Relaxed surfaces of BaTb2O4 (C2/m)

Miller indices refer to the conventional cell with roughly a = 61.4 Å, b = 3.5 Å, c = 10.5 Å, beta = 98.1°. A slab's termination, or an adsorbate's site, needn't be the most stable one. Unless it was free, the lattice is the bulk crystal's, which may come from another functional.

A (20-1) slab (10 Ba, 40 O and 20 Tb atoms), relaxed in r2SCAN with the first 32 atoms held:
70
Lattice="3.4916 0 0 1.7458 31.0138 0 0 0 25.7549" pbc="T T F"
Tb 1.746 2.066 11.12
Tb 3.492 11.025 11.148
O 1.746 17.847 11.105
Tb 1.746 29.606 11.142
Ba 3.492 20.199 11.184
O 3.492 27.966 11.178
O 3.492 6.944 11.304
O 1.746 4.363 11.374
O 3.492 23.959 11.49
O 1.746 12.177 12.015
O 3.492 14.76 11.975
Tb 1.746 8.076 12.204
Ba 1.746 26.255 12.334
O 3.492 1.713 12.421
Tb 3.492 16.984 12.376
O 1.746 21.486 12.84
O 3.492 9.527 12.915
O 1.746 29.301 13.334
Ba 3.492 4.759 13.421
Tb 1.746 14.03 13.379
Tb 3.492 22.938 13.551
O 3.492 18.837 13.74
O 1.746 16.253 13.78
O 1.746 7.055 14.265
O 3.492 26.651 14.381
O 1.746 24.069 14.451
Tb 3.492 1.408 14.613
O 1.746 3.048 14.577
Ba 1.746 10.815 14.571
Tb 1.746 19.989 14.607
Tb 3.492 28.947 14.635
O 3.492 13.166 14.65
Tb 3.492 21.317 8.117
Ba 1.745 0.324 8.308
O 3.492 19.19 8.473
O 3.492 23.462 8.457
O 3.492 16.252 8.832
O 1.746 29.014 8.794
O 1.746 6.223 8.928
Ba 3.491 8.397 8.854
Tb 1.746 17.565 8.929
Tb 3.492 27.423 9.12
O 3.491 1.97 9.402
O 3.492 12.173 9.378
O 1.746 21.462 9.38
O 1.746 26.077 9.472
Ba 1.746 13.958 9.738
Tb 1.746 23.851 9.825
Tb 3.492 5.244 9.983
O 1.746 9.405 10.363
O 3.492 30.846 10.632
O 1.746 0.168 15.123
O 3.492 21.608 15.392
Tb 1.746 25.77 15.772
Tb 3.492 7.163 15.93
Ba 3.492 17.056 16.016
O 3.492 4.937 16.283
O 3.492 9.552 16.375
O 1.746 18.841 16.377
O 1.746 29.044 16.353
Tb 1.746 3.591 16.634
Tb 3.492 13.448 16.826
O 3.492 24.791 16.827
O 1.746 14.761 16.923
Ba 1.746 22.616 16.901
O 3.492 2 16.961
O 1.746 7.551 17.298
O 1.746 11.824 17.282
Ba 3.492 30.69 17.447
Tb 1.746 9.696 17.638

A (11-2) slab (40 Ba, 160 O and 80 Tb atoms), relaxed in r2SCAN with the first 104 atoms held:
280
Lattice="12.604 0 0 -4.5864 30.4139 0 0 0 27.3361" pbc="T T F"
Tb 11.911 4.149 11.561
Tb 5.676 7.558 11.713
O 5.612 9.815 11.741
O 1.559 28.566 11.73
Tb -0.639 10.208 11.787
Ba 8.166 22.792 11.752
Ba 1.873 25.377 11.838
Tb 5.667 13.612 11.897
O -0.698 14.033 11.868
Tb 9.542 1.411 11.996
Tb -0.658 16.29 11.966
O 5.141 29.555 12.048
Tb 5.643 19.647 12.071
O 5.598 21.899 12.112
O 9.714 3.707 12.182
Tb 3.372 4.261 12.173
Tb -0.635 22.355 12.172
O -0.699 26.159 12.248
Tb 9.649 7.511 12.259
O 3.416 7.967 12.319
Tb 5.643 25.605 12.258
O 3.873 0.311 12.383
Tb 3.372 10.219 12.36
Tb -0.528 28.455 12.435
Tb 9.673 13.576 12.465
Tb 3.348 16.254 12.534
Ba 7.142 4.489 12.592
O 9.713 15.833 12.563
Tb -2.95 19.658 12.644
O 7.456 1.3 12.701
Ba 0.848 7.074 12.679
O 3.403 20.051 12.69
Tb 3.339 22.308 12.718
O 10.48 11.474 12.936
Tb -2.896 25.717 12.87
O -2.905 28.08 12.938
Tb 3.398 28.392 12.949
O 1.219 10.783 13.042
O 4.179 12.284 12.963
Ba 7.152 16.707 12.983
O 7.526 12.961 13.114
Ba 0.845 19.172 13.057
O 4.949 3.021 13.184
O 2.005 2.675 13.311
O -2.15 23.608 13.301
O 4.178 24.317 13.34
Ba 7.105 28.465 13.322
O -1.261 8.598 13.42
O 1.215 22.909 13.421
O 8.341 9.035 13.534
O 7.542 25.147 13.508
O 5.041 15.118 13.626
O 2.039 14.657 13.711
O -0.462 4.628 13.828
O -1.261 20.74 13.802
O 5.865 6.866 13.915
O 8.342 21.176 13.916
Ba -0.025 1.31 14.015
O 2.903 5.458 13.996
O 9.23 6.167 14.035
O 5.075 27.1 14.025
O -0.446 16.814 14.222
O 2.131 26.753 14.152
Ba 6.235 10.603 14.279
O 5.861 18.992 14.294
Tb 3.682 1.383 14.387
O 9.985 1.695 14.398
Ba -0.072 13.068 14.353
O 2.901 17.491 14.373
O 9.204 18.301 14.4
Tb 9.976 4.058 14.466
Tb 3.742 7.467 14.618
O 3.677 9.724 14.646
O -0.375 28.475 14.635
Tb 10.03 10.117 14.693
Ba 6.232 22.701 14.657
Ba -0.062 25.286 14.744
Tb 3.732 13.521 14.802
O 9.971 13.942 14.773
Tb 7.608 1.32 14.901
Tb 10.012 16.199 14.871
Tb 3.709 19.556 14.976
O 3.664 21.808 15.017
O 3.207 29.464 14.953
O 7.78 3.616 15.088
Tb 1.437 4.169 15.078
Tb -2.569 22.264 15.077
Tb 7.715 7.42 15.164
O 1.482 7.876 15.224
Tb 3.708 25.514 15.163
O -2.634 26.068 15.154
O 1.939 0.219 15.288
Tb 1.437 10.127 15.265
Tb -2.462 28.364 15.34
Tb 7.738 13.485 15.37
Tb 1.413 16.162 15.439
Ba 5.207 4.398 15.498
O 7.778 15.742 15.468
Tb 7.719 19.567 15.549
O 5.521 1.209 15.606
Ba 11.518 6.983 15.584
O 1.468 19.96 15.595
Tb 1.404 22.217 15.623
Tb 7.773 25.626 15.775
Ba 3.653 1.842 8.091
Ba 3.687 14.101 8.132
O 6.032 14.718 8.102
O 3.446 4.395 8.196
O 9.749 7.691 8.242
O 0.742 6.458 8.343
O 7.047 5.458 8.358
Ba 9.831 10.215 8.384
Ba 3.313 19.425 8.41
O -0.296 21.492 8.402
O 3.446 16.555 8.536
O 3.414 21.939 8.461
O -2.881 26.339 8.557
O 5.993 26.854 8.564
Ba -3.059 28.643 8.638
O 1.281 1.963 8.662
Tb 7.637 0.889 8.831
Tb 1.21 4.347 8.771
O 7.045 17.731 8.786
O 0.919 18.501 8.819
Ba -2.468 22.54 8.795
Tb 7.561 7.499 8.876
O 7.535 9.852 8.872
O -2.836 19.416 8.908
Ba 3.899 25.503 8.936
O 1.217 14.027 8.965
Tb 1.337 10.394 9.054
O 3.471 29.271 9.071
Tb 7.521 13.75 9.217
O 7.442 22.01 9.237
O 5.578 0.375 9.287
Tb 11.72 1.507 9.298
O 11.689 3.837 9.287
Tb 5.387 4.41 9.285
Tb 1.309 16.474 9.25
Tb 7.606 19.794 9.333
Tb -0.985 7.344 9.356
O 5.36 8.078 9.438
O 1.197 26.316 9.364
O 7.352 29.779 9.402
Ba 9.114 4.337 9.499
Tb 1.393 22.402 9.474
O 9.504 1.638 9.638
Ba 2.952 7.067 9.599
Tb 5.467 10.283 9.63
Tb 5.501 16.496 9.576
Tb -0.725 19.727 9.64
Tb 7.67 25.774 9.573
Tb 1.323 28.454 9.635
Tb -0.87 13.725 9.715
O -0.93 15.878 9.687
Ba 9.345 17.093 9.786
Tb 5.19 22.297 9.833
O -0.14 11.499 9.929
O 5.355 20.076 9.884
O 6.847 2.837 9.96
O 3.194 10.714 9.954
O 9.577 12.987 9.981
Tb -1.094 25.85 9.995
Tb 5.561 28.467 9.983
O 6.294 12.282 10.145
O -0.931 28.273 10.081
O 0.689 8.785 10.211
O -0.202 23.779 10.365
O 6.068 24.44 10.356
O 3.913 2.679 10.464
O 10.359 9.161 10.632
O 4.002 14.635 10.812
O 7.092 15.106 10.766
O 3.126 23.349 10.763
O -3.176 24.927 10.823
O 1.48 4.866 10.9
O 4.888 5.535 11.045
O 7.794 6.994 10.993
O 0.766 20.959 11.013
O 11.161 6.244 11.115
O -2.326 21.321 11.123
Ba 1.906 1.027 11.157
O 4.083 26.888 11.198
O 7.059 27.13 11.18
O 11.918 1.841 11.447
O 1.461 16.627 11.404
Tb 5.53 1.467 11.458
Ba 8.26 10.71 11.486
Ba 1.996 13.275 11.472
O 7.807 19.138 11.484
O 5.036 17.428 11.591
O -1.364 18.397 11.554
O 2.044 12.346 15.746
O 8.444 11.378 15.782
Ba -1.18 19.064 15.85
O -0.727 10.637 15.852
O 5.619 13.147 15.932
Ba 5.084 16.5 15.865
O 7.767 27.934 15.889
Tb 1.55 28.307 15.878
O 2.997 2.886 16.139
O 0.021 2.645 16.156
O 9.406 8.453 16.213
O 8.523 23.53 16.221
Ba 5.174 28.748 16.179
O 6.315 8.816 16.323
O -0.714 22.781 16.344
O 2.192 24.24 16.292
O 5.6 24.909 16.436
O 10.256 4.848 16.513
O 3.078 15.139 16.524
O 3.954 6.426 16.573
O -0.012 14.669 16.57
O 9.325 20.614 16.704
O 3.167 27.095 16.872
O 1.012 5.335 16.98
O 7.283 5.996 16.971
O 6.391 20.99 17.125
O 0.786 17.492 17.191
O 8.011 1.502 17.255
Tb 8.175 3.925 17.341
Tb 1.519 1.308 17.353
O -2.497 16.788 17.355
O 7.22 18.276 17.407
O 3.887 19.06 17.382
O 0.234 26.937 17.376
Tb 1.89 7.478 17.503
O 1.726 9.699 17.452
Ba 10.339 12.681 17.55
O 8.01 13.897 17.649
Tb 7.95 16.049 17.621
Tb 5.757 1.32 17.701
Tb 7.805 10.048 17.697
Tb 1.613 19.492 17.706
Ba 4.129 22.708 17.737
O -2.423 28.137 17.698
Tb -0.59 4.001 17.764
Tb 1.579 13.278 17.76
Ba -2.034 25.438 17.837
Tb 5.688 7.373 17.862
O 1.721 21.697 17.898
O 7.746 30.41 17.934
O 5.883 3.458 17.973
Tb -0.525 9.981 18.003
Tb 8.065 22.431 17.98
O 7.995 25.938 18.049
Tb 7.964 28.268 18.038
O 1.502 29.4 18.049
O -0.361 7.765 18.099
Tb 5.771 13.301 18.086
Tb -0.44 16.025 18.119
Tb 1.693 25.365 18.051
O 3.609 0.503 18.265
Tb 5.743 19.381 18.282
Ba 3.181 4.271 18.4
O 9.916 10.359 18.428
O 5.863 15.748 18.371
Ba 9.548 7.235 18.541
O 6.161 11.274 18.518
O 0.035 12.044 18.55
O -0.455 19.923 18.464
Tb -0.481 22.275 18.46
Tb -0.557 28.885 18.505
Tb 5.87 25.427 18.565
Ba 10.139 1.131 18.698
O 5.8 27.812 18.674
O 1.087 2.92 18.772
O 9.961 3.436 18.779
O 3.634 13.22 18.8
O 3.666 7.836 18.876
O 7.377 8.282 18.934
Ba 3.767 10.349 18.927
Ba -2.751 19.56 18.952
O 6.339 23.317 18.993
O 0.033 24.317 18.978
O -2.668 22.084 19.094
O 3.634 25.38 19.141
O 1.048 15.057 19.234
Ba 3.394 15.674 19.204
Ba 3.427 27.932 19.245

A (112) slab (40 Ba, 160 O and 80 Tb atoms), relaxed in r2SCAN with the first 118 atoms held:
280
Lattice="12.604 0 0 -2.6519 30.6432 0 0 0 28.6409" pbc="T T F"
Ba -0.025 0.307 11.991
O 4.179 11.331 11.984
O 5.598 20.984 12.049
O 12.142 3.628 12.12
O 11.343 7.619 12.09
Ba 1.873 24.472 12.106
O 8.341 8.043 12.245
O 7.526 11.991 12.199
Tb -0.635 21.432 12.152
O 1.559 27.657 12.301
Tb 3.682 0.344 12.369
O 9.985 0.654 12.409
O 2.903 4.438 12.366
O 5.865 5.848 12.419
Ba 7.152 15.732 12.424
Tb 9.654 18.703 12.366
O 3.403 19.089 12.449
O 9.23 5.14 12.472
Tb 5.643 24.66 12.545
O -0.699 25.212 12.589
Tb 9.976 3 12.701
Ba 0.845 18.179 12.731
Tb 3.339 21.333 12.691
O 5.141 28.612 12.711
Tb 7.608 0.233 12.874
O 5.041 14.089 12.913
O 2.039 13.623 12.954
Tb -0.528 27.48 12.992
Ba 6.235 9.533 13.135
Tb 3.742 6.379 13.175
Tb 9.708 24.713 13.165
O -0.713 29.744 13.155
O 7.78 2.501 13.278
Tb 1.437 3.053 13.321
O 3.677 8.623 13.417
Ba -0.072 11.98 13.442
O 1.215 21.865 13.448
O 10.454 22.572 13.394
Tb 10.03 9.01 13.501
O 4.178 23.274 13.5
O 9.699 27.059 13.457
Tb 3.398 27.368 13.498
O 5.521 0.055 13.566
O -1.261 19.669 13.621
Tb 7.715 6.281 13.715
O -0.446 15.721 13.667
O 7.542 24.085 13.747
Ba 5.207 3.241 13.76
O 1.482 6.729 13.818
O 8.342 20.093 13.776
Tb 3.732 12.389 13.933
O 9.971 12.81 13.944
O 2.901 16.382 13.882
O 5.861 17.883 13.945
Ba 7.105 27.406 13.876
O 9.204 17.185 13.985
Ba 11.518 5.806 14.092
Tb 1.437 8.966 14.072
O 3.015 1.723 14.21
O 0.071 1.367 14.304
Tb 10.012 15.048 14.255
O 5.075 25.98 14.446
Tb 7.738 12.299 14.495
O 2.131 25.623 14.54
Tb 3.709 18.38 14.678
Ba 6.232 21.541 14.658
O -0.716 9.463 14.805
O 8.545 10.161 14.765
O 7.778 14.536 14.806
Tb 1.413 14.958 14.817
O 2.245 10.965 14.868
O 3.664 20.617 14.932
Ba 7.992 30.584 14.874
O 10.208 3.261 15.003
O 9.408 7.253 14.974
Tb 10.035 21.066 15.035
Ba -0.062 24.106 14.99
O 6.407 7.677 15.128
O 5.591 11.625 15.083
O 0.968 4.072 15.249
Tb 7.719 18.336 15.249
O -0.375 27.291 15.184
O 8.051 0.288 15.292
O 3.931 5.481 15.302
Ba 5.218 15.366 15.307
O 1.468 18.723 15.332
Tb -0.904 30.621 15.252
O 7.295 4.774 15.356
Tb 3.708 24.293 15.429
O 9.97 24.845 15.472
Tb 8.042 2.633 15.584
Ba -1.089 17.813 15.615
Tb 1.404 20.967 15.574
O 3.207 28.245 15.595
O 0.105 13.257 15.837
O 3.107 13.723 15.796
Tb 3.022 30.51 15.758
Tb 10.142 27.113 15.875
Ba 4.301 9.167 16.019
Tb 7.773 24.347 16.049
O 9.957 29.378 16.039
Tb 1.807 6.013 16.059
O 5.845 2.135 16.161
Tb 12.107 2.687 16.204
O 1.743 8.257 16.301
Ba 10.597 11.614 16.326
O -0.719 21.499 16.331
O 8.52 22.206 16.278
O 7.765 26.692 16.341
Tb 8.096 8.644 16.384
O 2.243 22.908 16.384
Tb 1.464 27.002 16.381
O 0.935 30.332 16.449
O 9.408 19.303 16.505
Ba 3.273 2.874 16.644
Tb 5.781 5.914 16.598
O 10.224 15.355 16.551
O 5.608 23.718 16.63
Ba 9.718 21.381 7.881
O 9.577 19.061 8.345
O -0.514 20.989 8.267
O 1.047 13.591 8.371
O 3.255 16.378 8.392
O 6.942 16.831 8.381
O 0.574 17.889 8.494
Tb 1.143 15.75 8.607
O 4.11 1.922 8.686
Ba 8.834 15.122 8.807
Ba 1.789 1.067 8.857
Tb -0.927 12.822 8.943
O 6.064 26.324 8.921
Ba 3.705 25.437 8.992
O -1.192 15.154 9.142
Tb 7.504 18.794 9.061
O 7.468 21.302 9.146
Tb 5.182 15.726 9.156
O 0.046 10.914 9.317
O 9.474 12.482 9.406
Tb -1.016 18.982 9.393
Tb 1.074 21.742 9.446
O 1.415 3.617 9.466
Ba 2.816 18.498 9.515
O 3.451 27.951 9.457
O 11.866 1.072 9.627
O 5.326 19.402 9.643
Tb 5.449 0.646 9.681
O 5.029 4.82 9.697
O 10.126 8.601 9.651
O 1.231 25.628 9.694
O 11.391 5.507 9.779
Tb 7.401 25.001 9.815
Tb 11.841 3.431 9.909
O 7.716 6.253 9.854
Ba 8.16 9.827 9.911
Tb 5.375 21.552 9.941
Tb 9.712 0.586 10.168
O 4.01 13.973 10.207
O 6.829 14.435 10.203
Tb 1.385 27.854 10.189
O 7.257 29.048 10.247
Tb 3.519 3.458 10.276
Ba 1.982 12.327 10.255
O 1.15 30.065 10.286
Tb 5.68 6.747 10.371
O 3.185 22.057 10.365
Tb -0.839 25.13 10.398
O 9.702 2.797 10.49
Ba 7.306 3.852 10.521
Tb 5.422 27.857 10.533
O 7.518 0.403 10.59
O 5.566 9.048 10.636
O 6.073 23.616 10.607
Tb 9.737 6.663 10.67
Tb -0.785 9.48 10.663
O -0.031 23.058 10.683
O 9.529 24.894 10.653
O -0.899 27.37 10.657
Ba 9.171 27.672 10.74
O 0.694 20.141 10.781
Ba 0.984 6.077 10.908
O 1.361 16.013 10.865
O 10.281 20.498 11.006
O 3.385 7.139 11.076
O 4.812 16.722 11.068
Tb 5.657 12.872 11.157
O -0.719 13.145 11.171
O -1.347 17.668 11.246
O 7.724 18.335 11.197
Tb 3.428 9.281 11.323
Tb -0.856 15.458 11.281
O 5.005 1.975 11.373
O 2.009 1.632 11.544
Tb 9.631 12.66 11.578
Ba 8.302 21.801 11.635
O 4.06 25.97 11.649
O 7.045 26.253 11.568
Tb 3.226 15.301 11.846
Tb 5.566 18.697 11.792
O 1.256 9.699 11.979
O 10.54 10.592 12.037
O 9.621 14.887 12.023
O 6.303 19.625 16.648
O -0.485 6.349 16.767
Tb -0.511 8.614 16.842
Tb 1.865 11.987 16.763
O 7.154 16.727 16.834
Ba 5.082 27.154 16.791
Ba 9.548 5.49 16.879
O 8.042 12.438 16.889
O 1.062 15.895 16.895
Tb 8.059 14.688 16.96
O 1.018 1.326 17.146
O 10.016 1.695 17.12
Tb 5.75 11.93 17.227
O 3.838 17.334 17.327
O 3.075 25.722 17.3
Tb 1.678 18.07 17.427
Tb -0.504 14.506 17.523
O 0.028 25.46 17.473
O 9.992 9.061 17.664
O 5.833 14.078 17.684
O 1.787 20.208 17.746
O 6.641 9.872 17.801
O 0.329 10.59 17.79
O 3.669 11.105 17.783
Ba 4.078 21.398 17.814
O 7.475 6.853 17.905
Tb 5.94 18.037 17.992
Tb 7.965 20.777 18.038
O 4.493 7.328 18.074
Ba 10.46 23.497 18.078
O 6.042 0.001 18.171
Ba 3.278 14.817 18.198
O -0.356 18.336 18.232
Ba 5.96 30.452 18.21
O 11.896 3.671 18.31
O 5.351 4.421 18.252
O 8.094 24.548 18.3
O 10.181 27.345 18.271
O 7.718 28.92 18.317
Tb 9.786 29.712 18.254
Tb 5.96 2.198 18.443
Tb -0.414 20.688 18.375
O 2.018 5.572 18.464
Tb 1.619 24.001 18.477
Tb 7.972 26.748 18.543
O 1.394 27.962 18.493
O 10.802 12.895 18.632
Tb 1.145 30.141 18.555
O 1.129 13.331 18.675
Tb -0.193 5.771 18.833
Ba 2.261 8.87 18.79
Tb 5.877 23.958 18.82
Ba 9.776 18.15 18.886
O 10.034 20.766 18.935
O 6.352 21.87 18.959
O 3.887 1.802 19.052
Tb 10.314 2.436 19.056
O -0.083 7.972 19.124
O 0.065 22.637 19.064
Tb -0.295 26.824 19.129
O 8.019 2.779 19.233
O 7.453 18.829 19.207
O 5.88 26.269 19.174
Tb 6.414 8.196 19.276
O 3.706 23.739 19.303
Tb 4.074 5.656 19.371
Ba 8.661 11.267 19.419
O -0.892 29.916 19.388
Tb -0.295 11.747 19.502
O 11.511 0.806 19.595
O 10.243 6.044 19.568
Ba 1.287 1.774 19.66
Tb 10.312 8.371 19.743
Ba 3.355 26.353 19.919
O 1.042 25.524 20.113
Ba 7.817 5.234 20.166
O 8.214 8.82 20.259
O 10.832 10.431 20.391
O 5.621 6.535 20.585

A (71-2) slab (40 Ba, 160 O and 80 Tb atoms), relaxed in r2SCAN with the first 108 atoms held:
280
Lattice="12.604 0 0 2.2142 31.3749 0 0 0 28.3181" pbc="T T F"
O 7.022 10.851 11.882
Tb 2.849 7.491 12.038
O 9.22 7.946 11.969
Tb 14.011 29.098 12.022
Tb 3.211 16.562 12.134
Tb 5.11 4.067 12.302
Ba 3.807 25.975 12.304
Ba 4.714 19.633 12.382
Ba 5.731 13.411 12.506
O 13.839 26.84 12.48
Tb 5.333 29.18 12.533
Ba 7.713 1.302 12.631
Ba 6.652 7.188 12.563
O 12.211 21.798 12.65
Tb 7.577 26.311 12.643
O 11.633 28.877 12.609
O 3.171 14.367 12.667
Tb 7.217 16.685 12.69
O 2.608 21.347 12.662
O 1.541 9.309 12.84
Tb 9.536 13.971 12.812
O 13.582 16.289 12.834
O 5.119 1.778 12.892
Tb 9.175 4.344 12.859
O 4.542 8.858 12.852
Ba 10.101 23.468 12.939
Ba 9.04 29.354 12.871
Tb 11.42 1.475 12.969
O 2.913 3.815 13.021
Ba 11.021 17.245 12.996
Ba 12.039 11.022 13.12
Ba 0.341 4.68 13.198
Tb 11.642 26.589 13.2
Tb 13.541 14.093 13.368
Tb 2.742 1.558 13.48
O 7.533 22.71 13.533
Tb 13.904 23.165 13.464
O 9.73 19.805 13.62
O 9.481 10.279 13.717
Tb 3.23 10.67 13.652
O 11.669 7.331 13.808
O 13.073 19.17 13.914
O 7.009 28.237 13.925
Tb 5.273 23.271 14.001
O 6.112 25.374 14.041
O 9.477 26.218 13.972
O 2.429 6.693 14.118
O 8.91 15.897 14.054
O 6.77 18.385 14.113
Tb 7.578 20.536 14.119
O 4.065 27.94 14.144
O 14.163 29.728 14.13
O 9.677 0.608 14.157
O 0.655 1.647 14.188
O 10.753 3.435 14.174
Tb 7.24 10.839 14.199
O 8.048 12.99 14.205
O 11.395 13.683 14.162
O 3.423 17.692 14.156
O 12.389 24.682 14.2
O 5.141 30.767 14.161
O 5.341 5.157 14.346
O 8.706 6.001 14.277
Tb 9.545 8.104 14.317
O 5.908 15.478 14.264
O 7.809 3.137 14.393
O 1.745 12.205 14.404
O 3.15 24.044 14.51
O 5.337 21.095 14.601
O 5.088 11.57 14.698
Tb 11.588 20.705 14.666
O 7.285 8.665 14.786
Tb 12.076 29.817 14.838
Tb 0.914 8.21 14.854
Tb 1.277 17.281 14.951
Tb 3.176 4.786 15.118
Ba 14.477 26.694 15.12
Ba 2.78 20.353 15.198
Ba 3.797 14.13 15.322
O 11.905 27.56 15.297
Tb 3.398 29.899 15.349
Ba 5.778 2.021 15.447
Ba 4.717 7.907 15.38
O 9.699 29.597 15.426
O 1.236 15.086 15.484
Tb 5.282 17.404 15.506
O 13.277 22.066 15.478
O 10.276 22.517 15.466
Tb 5.643 27.03 15.46
Tb 7.601 14.69 15.628
O 3.185 2.498 15.709
Tb 7.241 5.064 15.675
O 2.607 9.577 15.668
O 12.21 10.028 15.656
O 11.647 17.008 15.651
Ba 7.105 30.073 15.687
Tb 9.485 2.195 15.785
O 0.979 4.535 15.838
Ba 9.087 17.964 15.812
Ba 8.166 24.187 15.755
Ba 10.104 11.741 15.936
Ba 11.011 5.4 16.014
Tb 9.708 27.308 16.016
Tb 11.607 14.813 16.184
Tb 0.807 2.277 16.296
O 5.598 23.429 16.349
Tb 11.969 23.884 16.28
O 7.796 20.524 16.436
O 11.229 21.265 8.05
O 13.464 18.529 8.444
O 4.522 18.046 8.521
Tb 11.345 19.155 8.588
Tb 9.234 22.049 8.567
O 10.245 24.013 8.645
O 5.285 27.943 8.596
O 2.96 30.467 8.647
O 6.461 5.471 8.697
O 10.779 17.038 8.716
O 7.862 26.547 8.721
O 7.157 15.791 8.807
Ba 6.42 19.731 8.812
Ba 5.588 25.373 8.796
O 9.759 13.955 8.861
O 11.766 1.874 8.961
O 9.051 3.545 8.997
O 7.06 22.558 8.961
Ba 7.384 13.363 9.104
O 9.008 19.812 9.056
Ba 9.603 0.849 9.213
Tb 2.773 19.259 9.153
Tb 3.28 28.438 9.221
Tb 4.958 6.876 9.387
Tb 5.083 16.145 9.4
Tb 6.928 3.461 9.549
Ba 8.584 6.429 9.566
Tb 9.191 16.074 9.732
O 3.128 26.109 9.7
Ba 12.175 22.674 9.776
Tb 9.371 25.492 9.827
Tb 7.037 28.25 9.768
O 4.997 13.708 9.872
Ba 13.034 16.585 9.862
O 13.54 28.127 9.94
O 3.54 8.569 10.045
O 4.416 20.715 10.022
O 1.592 21.125 9.974
Tb 0.545 0.555 10.084
O 6.955 1.212 10.11
Tb 10.979 3.545 10.14
O 6.463 8.139 10.116
Tb 11.285 13.341 10.138
O 2.869 15.598 10.085
Ba 11.144 28.442 10.056
O 4.733 3.136 10.269
Ba 1.375 10.161 10.32
Ba 2.251 3.831 10.433
Tb 13.688 25.939 10.489
Tb 2.987 13.517 10.642
Tb 4.753 0.94 10.804
O 9.444 22.073 10.799
Tb 3.224 22.345 10.803
O 11.432 9.475 10.918
O 13.42 12.747 10.908
O 11.559 19.204 10.85
O 11.411 26.031 10.93
Tb 5.161 9.902 11.008
Tb 7.133 22.591 11.15
O 2.572 1.196 11.188
O 0.989 6.494 11.218
O 2.397 18.462 11.153
Tb 9.334 19.776 11.237
O 8.907 27.646 11.152
O 7.004 30.12 11.238
O 10.508 5.432 11.253
O 4.401 5.99 11.257
O 10.939 15.063 11.297
O 3.5 29.112 11.316
O 13.662 31.25 11.317
O 5.305 16.918 11.443
O 8.835 17.573 11.423
O 1.706 24.004 11.426
O 8.135 24.641 11.359
O 5.97 27.244 11.387
O 12.654 2.855 11.472
O 7.245 4.407 11.542
O 3.599 11.356 11.478
O 10.152 12.156 11.498
O 7.827 14.651 11.533
O 9.766 2.434 11.598
Tb 11.559 7.402 11.641
Tb 9.202 10.151 11.551
Tb 13.421 19.984 11.793
O 7.184 20.435 11.826
O 5.026 23.413 11.779
O 9.792 7.962 16.539
O 7.634 10.94 16.492
Tb 1.397 11.391 16.525
Tb 3.259 23.973 16.678
O 5.052 28.941 16.72
O 6.991 16.724 16.785
O 4.666 19.219 16.82
O 11.22 20.019 16.84
Tb 5.616 21.224 16.767
O 7.573 26.968 16.776
O 2.164 28.52 16.846
O 8.848 4.131 16.931
O 13.112 7.371 16.892
O 5.983 13.802 16.895
O 9.513 14.457 16.875
O 1.156 0.125 17.001
O 11.318 2.263 17.002
O 6.684 6.733 16.959
O 3.879 16.312 17.021
O 7.814 1.255 17.08
Tb 5.484 11.599 17.081
O 13.829 24.881 17.1
O 10.417 25.384 17.061
O 4.31 25.943 17.065
O 12.246 30.179 17.13
O 5.911 3.729 17.166
Tb 7.685 8.784 17.168
O 12.421 12.913 17.165
Tb 9.658 21.473 17.31
O 3.407 5.343 17.388
O 1.398 18.628 17.41
O 3.386 21.9 17.4
Tb 11.594 9.03 17.515
O 5.374 9.302 17.519
O 3.259 12.17 17.468
Tb 10.065 30.435 17.514
Tb 11.831 17.858 17.676
Tb 1.13 5.436 17.829
Ba 12.568 27.543 17.885
Ba 13.443 21.214 17.998
O 10.085 28.239 18.049
O 11.95 15.777 18.233
Tb 3.533 18.034 18.18
O 8.355 23.236 18.202
Tb 3.839 27.83 18.178
O 7.863 30.163 18.208
Tb 14.273 30.82 18.234
Ba 3.674 2.933 18.262
O 13.226 10.25 18.344
O 10.402 10.66 18.296
O 11.278 22.806 18.273
O 1.278 3.248 18.378
O 9.821 17.667 18.446
Tb 7.781 3.125 18.55
Tb 5.448 5.883 18.491
Ba 2.643 8.7 18.542
Ba 1.784 14.79 18.456
O 11.69 5.266 18.618
Tb 5.627 15.301 18.586
Ba 6.234 24.946 18.752
Tb 7.89 27.913 18.769
Tb 9.735 15.23 18.918
Tb 9.86 24.499 18.931
Tb 11.538 2.936 19.097
Ba 5.215 30.526 19.105
Tb 12.045 12.116 19.165
Ba 7.434 18.012 19.214
O 5.81 11.563 19.262
O 5.767 27.83 19.322
O 7.759 8.817 19.357
O 3.052 29.501 19.357
Ba 9.23 6.001 19.522
Ba 8.398 11.644 19.506
O 7.661 15.584 19.511
O 5.059 17.419 19.458
O 6.956 4.828 19.597
O 4.039 14.337 19.602
O 8.357 25.904 19.621
O 11.858 0.908 19.672
O 9.533 3.432 19.722
O 4.573 7.362 19.673
Tb 3.473 12.219 19.73
Tb 5.585 9.326 19.751
O 10.297 13.329 19.797
O 1.354 12.846 19.874
O 3.589 10.11 20.268
